Relaxed structures: amorphous Y41Si22Lu21Hf16 oxide

A learned potential made each cell by melting and quenching, and DFT then relaxed it at 0 K.

A cell of the glass, with its volume free (Hf6Lu8O64Si8Y16), relaxed in r2SCAN+rVV10:
102
Lattice="11.0212 0 0 0 11.0212 0 0 0 11.0212" pbc="T T T"
Hf 0.947 10.659 0.043
O 7.307 3.092 0.4
O 5.869 5.522 0.504
O 8.213 10.451 0.592
Y 6.547 1.159 0.788
O 8.845 7.306 0.866
O 11.02 1.37 0.963
O 3.323 6.096 0.982
O 4.911 8.277 1.003
Hf 4.006 10.128 1.068
Y 4.343 3.954 1.175
O 2.419 0.447 1.35
Y 9.24 3.202 1.364
Y 7.057 8.572 1.466
O 2.053 3.367 1.634
O 0.513 6.229 1.873
O 0.392 9.679 1.894
O 5.726 10.481 2.115
O 5.137 2.155 2.166
Lu 9.491 10.803 2.462
O 8.169 1.441 2.56
O 9.006 4.883 2.604
O 2.884 8.943 2.603
Hf 1.425 1.725 2.711
Y 9.785 6.979 2.827
Lu 4.265 7.049 2.927
O 6.587 7.196 3.008
O 4.753 4.909 3.094
O 8.629 8.974 3.095
O 10.789 2.776 3.208
Si 1.489 9.522 3.153
Y 1.123 4.735 3.251
Y 6.967 5.041 3.458
Y 5.932 1.131 3.94
O 1.528 10.997 3.942
O 2.289 2.718 4.264
O 0.747 8.604 4.299
O 2.62 6.006 4.377
O 9.95 0.174 4.49
O 7.192 2.982 4.523
O 10.986 6.029 4.641
Y 9.183 2.203 4.833
O 8.508 6.365 4.771
O 3.973 10.528 4.817
O 5.079 8.013 4.853
Lu 7.572 8.364 4.9
Y 3.934 4.141 4.966
O 6.491 10.219 5.102
O 6.094 5.288 5.427
Si 5.038 9.528 5.442
O 4.766 2.103 5.538
Si 9.7 5.619 5.579
Hf 11.008 9.984 5.727
Lu 2.882 1.04 5.782
O 9.764 4.043 5.852
Hf 1.52 6.834 5.975
O 9.37 9.084 6.187
Lu 6.546 3.466 6.584
O 0.62 0.601 6.843
O 7.952 1.572 6.792
Y 5.37 6.604 6.943
O 3.242 7.033 6.925
O 4.466 4.326 7.015
O 9.926 6.383 6.984
O 1.06 8.648 6.989
O 1.245 5.222 7.05
O 4.95 9.135 7.051
O 7.135 8.124 7.229
O 2.36 2.449 7.614
O 3.245 10.99 7.643
O 8.046 4.288 7.926
Si 1.075 1.549 8.096
Lu 9.23 8.02 8.104
O 6.284 10.884 8.087
Si 7.262 1.169 8.177
Si 6.309 9.226 8.221
Y 10.28 4.549 8.306
Y 2.987 8.907 8.268
Y 2.956 4.875 8.421
O 6.166 2.327 8.617
O 10.955 2.51 8.714
Lu 4.136 1.417 8.922
O 5.239 5.69 8.972
O 7.854 9.378 9.232
O 5.341 8.517 9.349
O 1.619 0.876 9.549
O 8.259 0.92 9.478
O 7.987 6.659 9.478
O 2.937 6.939 9.496
Y 7.015 4.543 9.789
O 10.486 7.105 9.787
O 1.109 4.781 9.891
O 10.287 10.148 9.965
O 3.506 3.188 10.134
Si 8.71 10.479 10.066
Hf 4.688 6.844 10.547
Lu 1.44 2.883 10.634
O 9.359 4.824 10.649
Si 9.177 6.462 10.553
O 4.772 0.299 10.665
O 2.389 9.349 10.654
Y 1.39 6.695 10.982

A cell of the glass, with its volume free (Hf6Lu8O61Si8Y14), relaxed in r2SCAN+rVV10:
97
Lattice="11.022 0 0 0 11.022 0 0 0 11.022" pbc="T T T"
O 9.832 1.754 0.346
O 3.456 4.814 0.326
O 8.273 10.738 0.376
O 5.264 10.791 0.394
O 2.823 10.407 0.922
Hf 6.744 9.364 0.95
O 4.1 2.25 1.134
O 10.839 6.466 1.212
O 7.929 7.583 1.185
O 4.983 8.239 1.209
Si 9.151 0.693 1.414
O 8.345 4.463 1.544
Y 6.686 5.783 1.806
Y 0.886 9.674 1.788
O 2.42 7.843 2.122
Hf 3.774 4.004 2.181
O 10.253 0.005 2.396
O 8.195 1.506 2.436
Si 3.986 7.897 2.472
Y 3.803 0.535 2.631
O 7.46 9.645 2.749
O 4.488 6.365 2.758
O 2.087 4.693 2.9
Lu 0.885 6.489 3.027
O 5.594 4.175 3.162
Lu 8.824 7.972 3.205
O 10.895 8.352 3.201
O 1.827 10.967 3.304
Y 8.994 3.42 3.375
O 3.406 2.523 3.633
O 4.294 9.103 3.565
O 0.052 2.637 3.714
O 5.518 0.717 3.928
O 9.856 5.65 3.863
O 7.214 6.667 4.013
Y 7.543 0.141 4.298
Hf 0.438 0.818 4.372
Y 5.349 2.607 4.845
Lu 1.852 3.595 4.764
Y 5.348 5.801 4.835
O 7.636 2.574 4.884
O 8.669 9.135 5.096
Si 4.421 8.889 5.223
O 0.974 5.688 5.272
O 9.642 0.634 5.352
Si 10.348 5.517 5.404
O 3.867 7.362 5.388
O 3.769 4.405 5.673
O 0.601 9.875 5.675
O 1.571 1.667 5.836
O 5.91 9.011 5.756
O 3.304 9.87 5.944
O 10.045 4.019 6.04
Y 7.577 7.574 6.31
O 9.674 6.502 6.491
Hf 9.779 9.961 6.505
Si 1.871 9.564 6.648
O 4.845 1.399 6.734
O 7.409 0.408 6.815
Lu 8.913 2.24 6.757
O 6.271 5.928 6.86
Y 2.763 6.101 6.867
O 1.72 8.072 7.276
Si 6.256 1.355 7.505
O 6.872 2.87 7.509
Y 2.869 1.402 7.727
O 8.713 8.788 7.843
O 1.476 4.737 7.906
O 1.654 10.524 7.959
O 9.79 0.266 8.069
Y 10.305 4.932 8.241
O 9.718 2.851 8.748
Y 6.014 4.674 8.708
O 3.869 5.697 8.761
O 6.22 0.783 9.025
O 4.18 3.069 9.085
Y 7.952 10.468 9.095
O 8.303 5.16 9.238
O 1.659 2.358 9.302
Y 1.257 8.704 9.407
O 3.664 0.474 9.621
Lu 11.008 1.129 9.646
Hf 2.437 4.206 9.605
O 10.44 6.991 9.662
O 3.525 8.878 9.918
O 6.941 8.824 10.008
Lu 8.19 7.114 10.111
O 0.366 4.607 10.355
O 1.834 6.77 10.401
Hf 5.071 1.87 10.454
O 6.603 3.108 10.475
O 6.156 6.08 10.608
Lu 4.094 6.829 10.588
O 0.268 10.145 10.608
Lu 8.646 3.503 10.676
Si 3.809 10.285 10.683
Si 0.351 6.182 10.781

A cell of the glass, with its volume free (Hf6Lu7O61Si8Y15), relaxed in r2SCAN+rVV10:
97
Lattice="11.1056 0 0 0 11.1056 0 0 0 11.1056" pbc="T T T"
O 1.058 5.778 0.114
O 3.614 4.893 0.602
O 4.058 7.527 0.634
O 3.285 0.01 0.719
Hf 10.314 6.514 0.735
O 1.708 2.156 0.813
O 8.227 0.108 1.121
O 11.085 10.318 1.138
O 7.126 3.23 1.31
O 9.321 8.155 1.34
O 10.113 2.865 1.566
O 6.57 8.873 1.598
Y 5.306 4.352 1.735
Y 4.347 9.365 1.775
Y 2.394 6.083 2.012
O 9.286 5.621 2.27
O 0.471 7.155 2.314
Y 2.902 1.144 2.569
O 1.169 4.221 2.617
Hf 7.257 10.651 2.738
Si 0.057 3.026 2.818
Y 7.968 7.468 2.837
O 5.223 0.014 2.911
O 6.319 6.103 2.855
Y 0.37 9.326 2.977
O 2.479 9.804 3.013
O 4.272 2.804 3.14
Lu 8.29 3.339 3.064
O 0.776 1.675 3.349
O 4.065 5.48 3.401
O 7.614 1.332 3.579
O 4.578 8.094 3.657
O 8.42 9.415 3.839
Si 5.151 6.599 3.892
O 10.228 3.618 4.042
Y 10.717 5.809 3.982
Lu 2.859 3.921 4.428
Y 5.745 1.802 4.539
O 1.849 5.883 4.469
O 6.935 3.754 4.648
O 2.846 0.78 4.805
O 8.89 6.77 4.905
O 11.098 10.381 4.875
Y 3.621 9.773 4.958
O 0.418 7.754 5.079
Hf 0.701 1.125 5.378
O 5.744 6.531 5.416
O 5.712 10.646 5.433
Si 1.678 6.933 5.731
O 1.451 3.072 5.816
Y 9.674 8.877 5.782
Y 7.545 5.318 5.992
O 3.015 7.771 6.095
O 3.797 4.437 6.216
O 10.165 1.605 6.306
Si 5.472 0.087 6.92
O 5.722 1.687 6.906
O 1.297 5.885 6.96
O 3.858 10.834 7.117
Lu 4.519 6.273 7.231
O 1.258 0.419 7.352
O 8.708 10.036 7.402
Hf 2.162 3.941 7.472
O 10.784 8.095 7.633
O 8.935 5.505 7.766
Si 2.744 0.613 7.918
O 6.299 5.095 7.87
O 3.124 2.18 8.024
O 6.179 10.396 8.106
Y 10.126 0.722 8.167
Y 5.218 3.092 8.598
Lu 10.816 5.938 8.567
Si 7.67 10.125 8.645
O 3.591 4.847 8.714
O 0.758 4.058 8.872
O 4.791 7.377 9.081
Si 0.261 8.557 9.069
O 1.702 7.905 9.32
Hf 7.782 5.099 9.412
O 2.881 11.1 9.428
O 8.305 0.249 9.517
O 7.308 3.215 9.533
O 11.021 10.104 9.453
O 7.602 8.856 9.67
O 4.971 1.505 10.13
O 10.557 1.761 10.112
Lu 3.06 6.392 10.142
O 10.352 7.698 10.094
O 9.632 5.039 10.431
Si 4.214 0.147 10.469
Hf 5.893 7.987 10.601
O 5.108 9.929 10.639
O 6.846 6.216 10.773
Y 1.117 0.369 10.919
Lu 0.466 3.572 10.962
Y 8.383 1.992 11.077
Lu 9.318 9.729 11.093

A cell of the glass, with its volume free (Hf6Lu8O64Si8Y16), relaxed in r2SCAN+rVV10:
102
Lattice="11.0869 0 0 0 11.0869 0 0 0 11.0869" pbc="T T T"
Si 5.773 4.697 0.031
Hf 1.533 0.492 0.208
O 7.294 4.045 0.281
O 2.339 8.05 0.322
O 4.343 2.267 0.415
Y 0.743 6.535 0.56
Hf 4.165 6.941 0.71
O 6.447 10.975 0.704
O 10.835 10.714 0.919
O 0.572 4.387 1.019
O 8.013 8.089 1.03
Hf 4.606 0.448 1.109
Y 2.674 3.68 1.098
O 4.778 4.802 1.306
O 9.193 2.822 1.44
O 9.1 5.53 1.639
O 2.828 10.637 1.634
Si 8.238 4.13 1.705
O 1.329 1.809 1.839
O 0.088 8.223 1.955
O 2.532 6.322 2.117
O 4.568 8.119 2.239
Si 10.803 9.818 2.296
Lu 2.352 8.616 2.568
O 4.59 1.229 2.931
O 7.177 4.145 2.883
Lu 9.019 7.525 2.854
Y 10.903 3.016 3.209
O 3.109 3.68 3.219
O 9.434 9.714 3.177
O 0.919 10.268 3.307
Y 2.394 0.928 3.601
Y 5.249 3.233 3.641
Hf 2.905 5.556 3.959
O 0.891 4.893 4.087
O 7.518 6.921 4.201
Y 5.504 7.667 4.198
O 9.475 1.681 4.406
O 9.56 4.573 4.498
O 4.932 5.394 4.523
O 2.959 7.754 4.464
O 10.625 7.159 4.577
O 1.105 2.174 4.839
Si 10.744 5.599 4.936
O 6.981 2.847 5.029
Lu 7.56 5.034 5.2
O 6.366 9.291 5.277
Y 9.711 10.421 5.344
O 3.498 0.192 5.438
Si 8.227 1.935 5.393
O 3.965 2.904 5.728
O 7.809 0.468 5.864
O 2.576 5.551 5.939
O 0.65 9.837 5.988
Y 1.591 7.731 6.343
Si 3.877 1.448 6.393
Lu 1.658 3.575 6.398
O 0.117 5.403 6.513
O 5.207 7.41 6.559
Y 4.771 9.702 6.572
O 8.652 6.193 6.81
O 8.734 2.616 6.932
Lu 4.509 5.467 6.9
Lu 7.362 7.974 7.049
O 6.427 4.634 7.056
O 8.858 9.523 7.194
O 10.475 0.643 7.288
O 5.064 0.966 7.391
O 2.557 1.547 7.441
Hf 1.335 10.942 7.431
O 2.729 9.45 7.47
Si 10.025 2.082 7.842
O 0.017 7.875 7.844
O 0.151 3.104 7.918
Y 7.342 0.15 7.967
Hf 10.15 6.168 8.141
O 3.025 4.182 8.274
O 6.1 9.545 8.289
O 2.877 6.843 8.377
Y 7.384 3.695 8.666
Si 2.426 5.463 9.106
O 8.088 7.735 9.117
Lu 9.947 9.165 9.166
Y 4.09 2.148 9.321
O 0.799 5.351 9.293
O 6.705 1.733 9.445
O 9.429 2.038 9.376
O 9.164 4.844 9.427
O 0.927 10.438 9.396
Y 2.985 9.02 9.596
O 5.349 4.072 9.696
O 8.409 10.539 9.867
O 3.442 0.104 10.312
Y 10.931 3.532 10.253
O 10.313 7.261 10.271
O 1.716 2.272 10.362
O 4.739 8.431 10.573
Y 6.786 9.079 10.559
O 2.92 5.477 10.663
Lu 8.369 6.441 10.825
O 6.086 6.29 10.903
Y 8.077 1.178 11.084

A cell of the glass, with its volume free (Hf6Lu7O63Si9Y15), relaxed in r2SCAN+rVV10:
100
Lattice="10.9969 0 0 0 10.9969 0 0 0 10.9969" pbc="T T T"
Lu 8.506 2.131 0.024
Y 0.859 4.482 0.169
O 2.68 10.158 0.328
Lu 10.638 7.646 0.449
O 1.073 1.43 0.481
O 2.857 5.385 0.596
O 4.395 7.524 0.734
Y 6.429 8.109 0.829
O 5.617 10.226 0.809
O 7.92 4.021 1.027
O 9.906 5.834 1.354
O 0.02 9.624 1.433
O 4.04 1.31 1.48
O 5.039 3.701 1.501
Si 8.545 5.152 1.959
O 1.173 7.158 1.984
Hf 3.866 10.258 2.015
O 9.197 1.635 2.086
O 6.536 1.665 2.247
O 0.631 3.761 2.175
O 7.324 6.286 2.18
Hf 3.191 6.587 2.206
Si 5.005 2.338 2.317
Y 0.446 1.734 2.612
O 3.179 8.569 2.898
Si 7.918 1.531 3.104
O 6.226 8.304 3.162
Lu 1.147 9.129 3.181
O 2.255 0.143 3.278
O 4.937 5.967 3.313
Y 0.237 5.617 3.387
O 9.079 4.856 3.471
Si 6.359 6.723 3.476
O 2.368 5.434 3.626
O 4.898 10.723 3.738
O 8.116 0.15 3.948
O 4.373 2.501 3.851
O 7.885 2.562 4.337
O 10.891 7.717 4.296
Lu 3.913 4.534 4.735
O 10.88 2.481 4.816
O 8.495 8.557 4.809
Y 6.626 9.857 4.791
O 6.981 6.261 4.904
O 10.835 10.246 4.872
Hf 3.646 0.653 5.008
Si 10.069 8.832 5.131
Y 8.141 4.414 5.363
Lu 9.039 1.135 5.841
O 2.173 3.831 5.868
O 3.721 6.486 5.927
Si 0.984 2.73 5.985
O 1.887 1.343 6.101
O 3.251 10.073 6.176
O 5.166 0.77 6.354
O 9.671 5.878 6.544
Hf 8.141 7.376 6.515
O 6.236 8.305 6.542
O 1.463 8.154 6.634
O 5.024 4.077 6.672
O 9.958 8.671 6.769
O 8.181 2.829 6.935
O 7.67 10.843 6.919
Si 2.738 7.243 6.952
Y 1.176 10.352 6.987
Lu 5.393 6.265 7.348
O 0.174 3.136 7.368
O 7.369 5.635 7.404
O 10.353 0.587 7.532
Lu 4.975 9.808 7.588
Y 6.106 2.237 7.797
O 2.033 6.073 7.888
Y 3.114 4.066 8.032
O 3.754 8.015 8.029
Y 0.016 7.092 8.119
Y 8.925 4.3 8.417
O 8.284 8.014 8.426
Y 8.867 10.222 8.702
O 1.673 0.4 9.002
Hf 0.228 1.893 9.016
O 4.436 5.544 9.103
O 4.819 0.266 9.311
O 4.552 2.89 9.292
O 7.29 3.272 9.49
O 0 9.041 9.486
O 6.179 9.143 9.531
O 1.832 3.145 9.57
O 9.454 6.138 9.592
Si 8.192 7.138 9.791
O 10.105 3.282 10.022
Y 3.115 6.984 10.049
O 7.337 0.465 10.086
O 10 0.596 10.129
O 6.827 6.423 10.241
O 0.941 6.556 10.167
Si 5.981 10.583 10.244
Y 3.211 1.49 10.405
Y 5.752 4.424 10.611
Hf 0.74 10.511 10.796
O 8.538 8.223 10.978

A cell of the glass, with its volume free (Hf6Lu9O64Si8Y15), relaxed in r2SCAN+rVV10:
102
Lattice="11.253 0 0 0 11.253 0 0 0 11.253" pbc="T T T"
Y 6.727 9.537 0.14
Y 4.501 1.577 0.229
Lu 2.436 5.098 0.177
O 8.745 10.645 0.193
Hf 10.236 3.876 0.447
O 3.493 8.732 0.682
Hf 10.331 0.329 0.996
Si 6.795 4.15 1.039
Y 1.212 8.857 0.984
O 5.209 10.846 1.321
O 6.102 2.658 1.389
O 0.446 4.75 1.399
O 8.438 3.971 1.483
O 6.24 7.814 1.486
O 2.546 10.877 1.56
Si 3.948 9.926 1.699
O 0.671 1.481 2.157
O 6.114 5.125 2.162
O 9.154 1.204 2.32
O 3.393 1.958 2.285
O 3.127 5.329 2.278
Si 2.146 0.954 2.543
O 10.981 10.307 2.506
Si 7.318 7.796 2.692
O 8.599 6.803 2.837
O 0.522 7.803 2.775
O 7.986 9.287 2.769
Y 4.54 6.966 3.038
Lu 4.459 3.712 3.129
Y 7.16 1.467 3.171
O 3.964 9.27 3.158
Y 1.149 5.778 3.309
Lu 8.188 4.757 3.591
Lu 9.978 8.718 3.695
O 2.145 0.321 4.039
Y 10.51 0.821 4.008
O 6.493 3.368 3.984
O 6.381 7.697 4.055
Lu 1.976 9.294 4.248
O 2.643 7.231 4.289
O 5.996 0.178 4.452
O 8.872 2.526 4.556
O 10.184 5.112 4.605
O 9.08 10.591 4.727
O 4.67 5.405 4.773
Y 7.046 9.638 4.928
O 4.327 2.746 5.101
O 1.646 4.848 5.276
O 0.388 2.105 5.418
Y 4.014 0.583 5.478
O 0.209 9.352 5.475
O 7.454 5.229 5.551
O 8.984 8.041 5.628
Hf 5.714 4.005 5.853
Hf 0.004 4.127 6.027
O 3.028 9.74 5.974
Si 8.515 2.458 6.144
Y 3.063 6.346 6.194
Hf 9.039 6.202 6.305
O 6.933 2.393 6.516
Lu 9.706 10.025 6.744
O 9.095 1.077 6.758
Si 1.03 1.503 6.801
O 2.598 1.499 6.966
O 9.277 3.671 6.968
O 10.894 5.763 7.119
O 7.38 9.737 7.14
O 0.318 0.168 7.398
O 4.947 0.265 7.48
Lu 1.56 9.46 7.458
O 3.584 4.587 7.551
O 4.92 6.876 7.731
O 0.552 2.778 7.779
O 5.977 4.477 8.028
O 8.19 6.363 8.049
O 2.056 7.397 7.962
Y 7.075 0.622 8.099
Lu 6.841 8.011 8.354
O 10.764 8.693 8.398
Si 4.707 5.406 8.453
Y 10.061 1.728 8.826
O 9.146 10.959 8.777
Y 2.592 3.071 8.886
O 3.222 9.934 8.873
Si 4.256 11.198 8.921
Lu 7.908 4.403 9.061
Y 0.284 6.407 9.101
O 8.065 2.28 9.185
O 3.37 1.122 9.605
O 1.269 4.581 9.718
Y 3.559 7.911 9.738
O 5.638 0.067 9.89
O 4.101 5.731 9.917
O 5.555 8.617 9.854
Hf 9.712 9.531 9.932
O 9.802 4.882 10.126
O 8.172 8.352 10.062
O 6.729 4.568 10.775
O 1.524 7.21 10.845
O 10.548 2.013 11
O 3.419 3.313 10.958
O 0.078 10.178 10.985
